Relaxed crystal structures

Sr2BiV3O11 (P-1), relaxed in r2SCAN:
{"group": "P-1", "cell": {"a": 6.984, "b": 7.009, "c": 10.225, "alpha": 98.87, "beta": 95.76, "gamma": 92.54}, "sites": [["Sr", "2i", 0.147, 0.2543, 0.4761], ["Sr", "2i", 0.1583, 0.6079, 0.8646], ["Bi", "2i", 0.3468, 0.076, 0.1406], ["V", "2i", 0.1392, 0.1114, 0.8351], ["V", "2i", 0.3423, 0.7634, 0.5391], ["V", "2i", 0.3683, 0.5769, 0.237], ["O", "2i", 0.0451, 0.0578, 0.2327], ["O", "2i", 0.084, 0.2584, 0.9726], ["O", "2i", 0.1634, 0.4655, 0.2633], ["O", "2i", 0.1861, 0.9139, 0.489], ["O", "2i", 0.2002, 0.2576, 0.7301], ["O", "2i", 0.1998, 0.6041, 0.5986], ["O", "2i", 0.3276, 0.7493, 0.1375], ["O", "2i", 0.3285, 0.9719, 0.8927], ["O", "2i", 0.4686, 0.1264, 0.3506], ["O", "2i", 0.4734, 0.6596, 0.4055], ["O", "2i", 0.4926, 0.4026, 0.1561]]}

Sr4BiNbV6O22 (P1), relaxed in r2SCAN:
{"group": "P1", "cell": {"a": 6.952, "b": 6.929, "c": 10.115, "alpha": 99.87, "beta": 95.2, "gamma": 94.47}, "sites": [["Sr", "1a", 0.147, 0.2543, 0.4761], ["Sr", "1a", 0.8442, 0.7435, 0.5257], ["Sr", "1a", 0.1324, 0.6148, 0.8611], ["Sr", "1a", 0.7944, 0.4095, 0.1307], ["Nb", "1a", 0.3752, 0.0422, 0.1567], ["Bi", "1a", 0.6397, 0.9327, 0.8571], ["V", "1a", 0.1301, 0.1308, 0.8603], ["V", "1a", 0.8702, 0.8948, 0.1601], ["V", "1a", 0.3298, 0.7603, 0.5348], ["V", "1a", 0.6597, 0.2254, 0.4624], ["V", "1a", 0.3264, 0.552, 0.2305], ["V", "1a", 0.6011, 0.4233, 0.758], ["O", "1a", 0.0948, 0.0424, 0.1999], ["O", "1a", 0.9476, 0.9468, 0.7876], ["O", "1a", 0.0486, 0.3051, 0.9718], ["O", "1a", 0.8815, 0.7247, 0.0217], ["O", "1a", 0.1134, 0.4721, 0.2704], ["O", "1a", 0.8094, 0.5367, 0.7274], ["O", "1a", 0.1777, 0.9076, 0.4794], ["O", "1a", 0.825, 0.0947, 0.5254], ["O", "1a", 0.2105, 0.2493, 0.744], ["O", "1a", 0.8104, 0.7655, 0.2757], ["O", "1a", 0.1804, 0.6062, 0.6017], ["O", "1a", 0.7848, 0.3921, 0.3927], ["O", "1a", 0.3478, 0.748, 0.134], ["O", "1a", 0.646, 0.2592, 0.8652], ["O", "1a", 0.3102, 1.0002, 0.9418], ["O", "1a", 0.6766, 0.0363, 0.1176], ["O", "1a", 0.4715, 0.0878, 0.3431], ["O", "1a", 0.522, 0.8822, 0.6469], ["O", "1a", 0.4502, 0.6354, 0.403], ["O", "1a", 0.5011, 0.3254, 0.5892], ["O", "1a", 0.4287, 0.3273, 0.1555], ["O", "1a", 0.4811, 0.6055, 0.8378]]}

Sr4BiRuV6O22 (P1), relaxed in r2SCAN:
{"group": "P1", "cell": {"a": 6.907, "b": 6.894, "c": 10.069, "alpha": 99.88, "beta": 94.85, "gamma": 94.48}, "sites": [["Sr", "1a", 0.147, 0.2543, 0.4761], ["Sr", "1a", 0.8475, 0.7497, 0.5366], ["Sr", "1a", 0.1371, 0.6226, 0.8733], ["Sr", "1a", 0.8016, 0.4194, 0.1372], ["Ru", "1a", 0.3872, 0.0483, 0.1596], ["Bi", "1a", 0.6473, 0.9338, 0.8762], ["V", "1a", 0.1394, 0.1367, 0.8701], ["V", "1a", 0.8793, 0.9069, 0.1712], ["V", "1a", 0.3337, 0.7636, 0.5464], ["V", "1a", 0.6545, 0.2297, 0.466], ["V", "1a", 0.3425, 0.5634, 0.2423], ["V", "1a", 0.6036, 0.426, 0.7673], ["O", "1a", 0.0985, 0.0543, 0.2117], ["O", "1a", 0.957, 0.9519, 0.7958], ["O", "1a", 0.0531, 0.3129, 0.9792], ["O", "1a", 0.886, 0.736, 0.0295], ["O", "1a", 0.1214, 0.4974, 0.2762], ["O", "1a", 0.8129, 0.5411, 0.7383], ["O", "1a", 0.1822, 0.9148, 0.495], ["O", "1a", 0.8191, 0.099, 0.5304], ["O", "1a", 0.2253, 0.2542, 0.7533], ["O", "1a", 0.817, 0.7755, 0.2873], ["O", "1a", 0.1838, 0.6054, 0.6099], ["O", "1a", 0.7907, 0.3946, 0.4004], ["O", "1a", 0.3541, 0.7485, 0.1461], ["O", "1a", 0.6512, 0.2619, 0.8725], ["O", "1a", 0.3195, 1.0058, 0.9524], ["O", "1a", 0.6857, 0.0516, 0.1255], ["O", "1a", 0.4746, 0.0943, 0.3512], ["O", "1a", 0.5218, 0.8816, 0.6604], ["O", "1a", 0.4623, 0.6433, 0.411], ["O", "1a", 0.5055, 0.3375, 0.5932], ["O", "1a", 0.4364, 0.3495, 0.1678], ["O", "1a", 0.4868, 0.6086, 0.852]]}

Sr4BiV6WO22 (P1), relaxed in r2SCAN:
{"group": "P1", "cell": {"a": 6.916, "b": 6.919, "c": 10.138, "alpha": 99.58, "beta": 95.15, "gamma": 94.77}, "sites": [["Sr", "1a", 0.147, 0.2543, 0.4761], ["Sr", "1a", 0.8468, 0.7424, 0.5278], ["Sr", "1a", 0.1336, 0.6132, 0.8631], ["Sr", "1a", 0.7984, 0.4097, 0.1336], ["W", "1a", 0.3871, 0.0371, 0.1554], ["Bi", "1a", 0.6499, 0.926, 0.8606], ["V", "1a", 0.1366, 0.1303, 0.8654], ["V", "1a", 0.8794, 0.8939, 0.1626], ["V", "1a", 0.3334, 0.7589, 0.5397], ["V", "1a", 0.6571, 0.2223, 0.4651], ["V", "1a", 0.3327, 0.5474, 0.2368], ["V", "1a", 0.6003, 0.4187, 0.7618], ["O", "1a", 0.1084, 0.0386, 0.1977], ["O", "1a", 0.9538, 0.9443, 0.7899], ["O", "1a", 0.0504, 0.3037, 0.9737], ["O", "1a", 0.8847, 0.7233, 0.0232], ["O", "1a", 0.114, 0.4716, 0.2747], ["O", "1a", 0.809, 0.5346, 0.7314], ["O", "1a", 0.1833, 0.9093, 0.4853], ["O", "1a", 0.826, 0.0935, 0.5268], ["O", "1a", 0.2221, 0.2487, 0.75], ["O", "1a", 0.8195, 0.7655, 0.2794], ["O", "1a", 0.1811, 0.6037, 0.606], ["O", "1a", 0.7862, 0.3898, 0.3979], ["O", "1a", 0.3605, 0.7528, 0.1469], ["O", "1a", 0.649, 0.255, 0.8674], ["O", "1a", 0.3135, 0.9988, 0.9502], ["O", "1a", 0.6805, 0.0359, 0.1211], ["O", "1a", 0.4811, 0.0836, 0.3451], ["O", "1a", 0.5283, 0.8774, 0.6524], ["O", "1a", 0.4543, 0.6333, 0.4097], ["O", "1a", 0.5028, 0.3225, 0.5907], ["O", "1a", 0.4327, 0.3235, 0.1626], ["O", "1a", 0.4838, 0.6015, 0.8438]]}

Sr4BiOsV6O22 (P1), relaxed in r2SCAN:
{"group": "P1", "cell": {"a": 6.906, "b": 6.89, "c": 10.083, "alpha": 99.8, "beta": 94.84, "gamma": 94.44}, "sites": [["Sr", "1a", 0.147, 0.2543, 0.4761], ["Sr", "1a", 0.8475, 0.7483, 0.5346], ["Sr", "1a", 0.134, 0.6207, 0.8707], ["Sr", "1a", 0.8003, 0.4187, 0.1363], ["Os", "1a", 0.3867, 0.0475, 0.1587], ["Bi", "1a", 0.6475, 0.9304, 0.873], ["V", "1a", 0.137, 0.1358, 0.8695], ["V", "1a", 0.878, 0.9054, 0.1694], ["V", "1a", 0.3339, 0.762, 0.5452], ["V", "1a", 0.656, 0.2289, 0.4657], ["V", "1a", 0.3412, 0.5613, 0.2415], ["V", "1a", 0.6013, 0.4237, 0.7658], ["O", "1a", 0.1007, 0.05, 0.2065], ["O", "1a", 0.955, 0.95, 0.7953], ["O", "1a", 0.0505, 0.3126, 0.9777], ["O", "1a", 0.8824, 0.7344, 0.0275], ["O", "1a", 0.12, 0.4943, 0.2752], ["O", "1a", 0.8103, 0.54, 0.7365], ["O", "1a", 0.1836, 0.9134, 0.4923], ["O", "1a", 0.8211, 0.098, 0.5304], ["O", "1a", 0.223, 0.2523, 0.7525], ["O", "1a", 0.8173, 0.7741, 0.2859], ["O", "1a", 0.1826, 0.6053, 0.6091], ["O", "1a", 0.7915, 0.3938, 0.3995], ["O", "1a", 0.3564, 0.751, 0.1477], ["O", "1a", 0.6495, 0.2593, 0.871], ["O", "1a", 0.3166, 1.0048, 0.9528], ["O", "1a", 0.6829, 0.051, 0.1252], ["O", "1a", 0.4768, 0.0941, 0.3493], ["O", "1a", 0.5228, 0.8799, 0.6587], ["O", "1a", 0.461, 0.6391, 0.4109], ["O", "1a", 0.5037, 0.3338, 0.5928], ["O", "1a", 0.4337, 0.3451, 0.1657], ["O", "1a", 0.4838, 0.6064, 0.8503]]}

Sr4BiV6MoO22 (P1), relaxed in r2SCAN:
{"group": "P1", "cell": {"a": 6.924, "b": 6.933, "c": 10.103, "alpha": 99.65, "beta": 95.06, "gamma": 94.37}, "sites": [["Sr", "1a", 0.147, 0.2543, 0.4761], ["Sr", "1a", 0.8476, 0.7476, 0.5295], ["Sr", "1a", 0.1401, 0.6183, 0.8685], ["Sr", "1a", 0.804, 0.4148, 0.1331], ["Mo", "1a", 0.3831, 0.0446, 0.1544], ["Bi", "1a", 0.6477, 0.935, 0.8655], ["V", "1a", 0.1361, 0.1321, 0.8609], ["V", "1a", 0.8777, 0.9015, 0.1649], ["V", "1a", 0.3339, 0.7631, 0.5399], ["V", "1a", 0.6569, 0.2288, 0.4644], ["V", "1a", 0.3418, 0.5588, 0.2381], ["V", "1a", 0.6076, 0.4266, 0.7625], ["O", "1a", 0.0968, 0.0499, 0.2079], ["O", "1a", 0.9518, 0.9494, 0.7873], ["O", "1a", 0.0529, 0.3047, 0.9729], ["O", "1a", 0.889, 0.7327, 0.0249], ["O", "1a", 0.1221, 0.4889, 0.272], ["O", "1a", 0.817, 0.5386, 0.7331], ["O", "1a", 0.1811, 0.9117, 0.487], ["O", "1a", 0.8229, 0.0973, 0.5267], ["O", "1a", 0.2188, 0.2527, 0.7453], ["O", "1a", 0.8144, 0.7703, 0.28], ["O", "1a", 0.1861, 0.6065, 0.6048], ["O", "1a", 0.7914, 0.3927, 0.3974], ["O", "1a", 0.3471, 0.7399, 0.1396], ["O", "1a", 0.651, 0.2616, 0.8678], ["O", "1a", 0.3151, 1.0003, 0.941], ["O", "1a", 0.6844, 0.045, 0.1191], ["O", "1a", 0.4803, 0.092, 0.3505], ["O", "1a", 0.5228, 0.8825, 0.6528], ["O", "1a", 0.4618, 0.6422, 0.4066], ["O", "1a", 0.5074, 0.3361, 0.5906], ["O", "1a", 0.4397, 0.35, 0.1644], ["O", "1a", 0.4895, 0.6081, 0.8443]]}

Sr4BiZrV6O22 (P1), relaxed in r2SCAN:
{"group": "P1", "cell": {"a": 6.954, "b": 6.971, "c": 10.15, "alpha": 99.35, "beta": 95.56, "gamma": 94.36}, "sites": [["Sr", "1a", 0.147, 0.2543, 0.4761], ["Sr", "1a", 0.8485, 0.7419, 0.5261], ["Sr", "1a", 0.1464, 0.6089, 0.8669], ["Sr", "1a", 0.8025, 0.4035, 0.1342], ["Zr", "1a", 0.3767, 0.0381, 0.1505], ["Bi", "1a", 0.6511, 0.9289, 0.8568], ["V", "1a", 0.1346, 0.1246, 0.8554], ["V", "1a", 0.8765, 0.8873, 0.1621], ["V", "1a", 0.3342, 0.7603, 0.5374], ["V", "1a", 0.6563, 0.2218, 0.4658], ["V", "1a", 0.3313, 0.5479, 0.232], ["V", "1a", 0.6132, 0.4221, 0.7612], ["O", "1a", 0.0943, 0.0381, 0.2093], ["O", "1a", 0.951, 0.9435, 0.7819], ["O", "1a", 0.054, 0.2897, 0.9706], ["O", "1a", 0.8933, 0.7222, 0.0241], ["O", "1a", 0.1196, 0.4598, 0.274], ["O", "1a", 0.8218, 0.5326, 0.7322], ["O", "1a", 0.1797, 0.9099, 0.4865], ["O", "1a", 0.8252, 0.0938, 0.5257], ["O", "1a", 0.215, 0.2508, 0.7436], ["O", "1a", 0.8138, 0.7575, 0.2764], ["O", "1a", 0.187, 0.6032, 0.603], ["O", "1a", 0.7838, 0.3877, 0.3992], ["O", "1a", 0.3444, 0.7325, 0.1287], ["O", "1a", 0.654, 0.2556, 0.8654], ["O", "1a", 0.3152, 0.9928, 0.9349], ["O", "1a", 0.687, 0.0303, 0.1172], ["O", "1a", 0.4825, 0.0812, 0.3517], ["O", "1a", 0.5304, 0.8778, 0.6492], ["O", "1a", 0.4517, 0.641, 0.4052], ["O", "1a", 0.5104, 0.3271, 0.591], ["O", "1a", 0.4433, 0.3329, 0.1584], ["O", "1a", 0.4947, 0.6022, 0.84]]}

Sr4BiTaV6O22 (P1), relaxed in r2SCAN:
{"group": "P1", "cell": {"a": 6.954, "b": 6.93, "c": 10.127, "alpha": 100.05, "beta": 95.26, "gamma": 94.41}, "sites": [["Sr", "1a", 0.147, 0.2543, 0.4761], ["Sr", "1a", 0.8408, 0.743, 0.5243], ["Sr", "1a", 0.1274, 0.6147, 0.8588], ["Sr", "1a", 0.787, 0.4097, 0.1299], ["Ta", "1a", 0.3689, 0.043, 0.157], ["Bi", "1a", 0.6347, 0.9341, 0.8529], ["V", "1a", 0.1255, 0.1319, 0.8609], ["V", "1a", 0.8637, 0.8956, 0.158], ["V", "1a", 0.3257, 0.7597, 0.5325], ["V", "1a", 0.6616, 0.2275, 0.4614], ["V", "1a", 0.3192, 0.5515, 0.2276], ["V", "1a", 0.5963, 0.4241, 0.7561], ["O", "1a", 0.0914, 0.0433, 0.1941], ["O", "1a", 0.9441, 0.9469, 0.7881], ["O", "1a", 0.0429, 0.3072, 0.9711], ["O", "1a", 0.8743, 0.7248, 0.0208], ["O", "1a", 0.1075, 0.4719, 0.2682], ["O", "1a", 0.8046, 0.5383, 0.7257], ["O", "1a", 0.1731, 0.9054, 0.4761], ["O", "1a", 0.826, 0.0951, 0.5248], ["O", "1a", 0.2062, 0.2482, 0.7446], ["O", "1a", 0.8075, 0.7686, 0.2742], ["O", "1a", 0.1769, 0.6069, 0.6005], ["O", "1a", 0.783, 0.3939, 0.3886], ["O", "1a", 0.3439, 0.751, 0.1326], ["O", "1a", 0.6414, 0.2597, 0.864], ["O", "1a", 0.305, 1.0018, 0.9447], ["O", "1a", 0.6663, 0.0346, 0.1177], ["O", "1a", 0.4582, 0.0924, 0.3408], ["O", "1a", 0.5189, 0.8834, 0.6439], ["O", "1a", 0.4445, 0.6337, 0.4007], ["O", "1a", 0.497, 0.3241, 0.5893], ["O", "1a", 0.4222, 0.3263, 0.1511], ["O", "1a", 0.4751, 0.6071, 0.8353]]}
